Relaxed structures: Zn0.375Cd0.625Se/Zn0.6875Cd0.3125S0.375Se0.25Te0.375 on InP(001)

Each layer is strained to the substrate's lattice, and an alloy is one quasirandom cell.

Bulk Zn0.6875Cd0.3125S0.375Se0.25Te0.375, strained in its (001) plane (5 Cd, 6 S, 4 Se, 6 Te and 11 Zn atoms), relaxed in r2SCAN+rVV10:
32
Lattice="8.3226 0 0 0 8.3226 0 0 0 11.5732" pbc="T T T"
Zn 4.031 4.049 0.606
Zn 0.112 3.947 0.653
Zn 4.081 0.141 0.766
Zn 0.074 0.208 0.791
Te 6.234 4.174 2.038
Se 6.248 0.008 2.065
S 2.078 0.229 2.073
Se 2.081 3.971 2.061
Cd 1.998 6.305 3.286
Zn 6.333 6.34 3.498
Zn 2.087 2.052 3.574
Cd 6.248 2.015 3.786
S 0.197 2.128 4.99
S 3.977 2.12 4.966
Te 4.194 6.197 4.988
Se 8.289 6.182 4.982
Zn 0.081 4.074 6.315
Zn 4.106 3.963 6.37
Cd 0.194 0.047 6.489
Cd 3.965 0.158 6.559
Te 6.259 3.96 7.859
Te 2.092 4.143 8.013
Te 6.253 0.113 8.075
S 2.072 0.077 8.225
Zn 2.168 6.396 9.408
Zn 2.085 1.992 9.589
Cd 6.114 6.133 9.555
Zn 6.257 2.09 9.732
S 0.04 2.044 10.887
S 4.135 2.054 10.898
Te 0.134 6.27 11.013
Se 3.979 6.29 11.058

A superlattice of the two layers (22 Cd, 9 S, 31 Se, 8 Te and 26 Zn atoms), relaxed in r2SCAN:
96
Lattice="8.3226 0 0 0 8.3226 0 0 0 35.3997" pbc="T T T"
Cd 0.009 4.087 0.647
Zn 0.025 0.114 0.699
Cd 4.12 3.99 0.784
Cd 4.12 0.137 0.863
Se 6.391 0.162 2.212
Se 1.909 0.126 2.278
Se 6.266 4.013 2.313
Se 2.025 4.033 2.364
Cd 2.018 6.269 3.749
Cd 6.289 6.28 3.673
Zn 1.996 2.051 3.807
Zn 6.296 2.052 3.786
Se 4.152 1.96 5.074
Se 4.172 6.344 5.237
Se 8.302 2.085 5.251
Se 8.291 6.233 5.385
Zn 4.152 0.032 6.617
Zn 8.305 0.026 6.647
Cd 4.152 4.107 6.64
Zn 8.303 4.132 6.673
Se 2.073 0.014 7.975
Se 6.225 0.015 7.98
Se 1.954 4.164 8.117
Se 6.342 4.164 8.123
Cd 2.021 2.038 9.665
Cd 6.288 2.039 9.661
Cd 2.023 6.301 9.677
Cd 6.287 6.302 9.675
Se 4.16 2.092 11.186
Se 4.158 6.238 11.233
Se 8.311 1.967 11.344
Se 8.314 6.374 11.393
Cd 4.179 0.028 12.807
Cd 4.179 4.138 12.831
Cd 8.312 4.146 12.836
Zn 8.305 0.039 12.857
Se 1.989 0.118 14.28
Se 6.337 0.093 14.336
Se 2.091 4.067 14.431
Se 6.242 4.087 14.476
Zn 2.088 2.042 15.811
Zn 6.262 2.047 15.838
Cd 2.074 6.307 15.814
Cd 6.268 6.301 15.934
Se 0.023 2.032 17.202
Se 4.164 2.017 17.203
Se 0.063 6.291 17.488
Se 4.12 6.296 17.462
Zn 0.087 4.071 18.582
Zn 4.089 4.085 18.588
Zn 0.085 0.1 18.761
Zn 4.103 0.076 18.775
Se 2.081 3.986 19.984
Te 6.262 4.179 20.049
S 2.081 0.189 20.05
Se 6.276 8.304 20.072
Cd 2.012 6.277 21.298
Zn 2.075 2.055 21.526
Zn 6.346 6.333 21.521
Cd 6.271 2.003 21.772
S 3.975 2.122 22.932
S 0.215 2.122 22.99
Te 4.203 6.199 23.003
Se 8.304 6.179 23.002
Zn 0.085 4.066 24.327
Zn 4.103 3.954 24.365
Cd 0.199 0.048 24.513
Cd 3.974 0.176 24.559
Te 6.256 3.954 25.864
Te 2.099 4.135 26.021
Te 6.253 0.113 26.106
S 2.09 0.078 26.247
Zn 2.176 6.388 27.426
Zn 2.099 1.997 27.616
Cd 6.114 6.12 27.578
Zn 6.26 2.102 27.758
S 0.052 2.056 28.917
S 4.136 2.078 28.947
Te 0.144 6.252 29.033
Se 3.978 6.266 29.089
Zn 4.074 0.132 30.344
Zn 0.143 3.944 30.286
Zn 4.023 4.051 30.284
Zn 0.084 0.201 30.372
Se 6.245 0.004 31.613
S 2.077 0.215 31.667
Te 6.263 4.193 31.678
Se 2.069 3.964 31.77
Cd 1.965 6.336 32.967
Zn 6.367 6.386 33.105
Zn 2.062 1.973 33.249
Cd 6.233 1.982 33.359
S 0.136 1.946 34.638
S 3.995 2.033 34.579
Te 4.226 6.261 34.593
Se 8.255 6.388 34.676
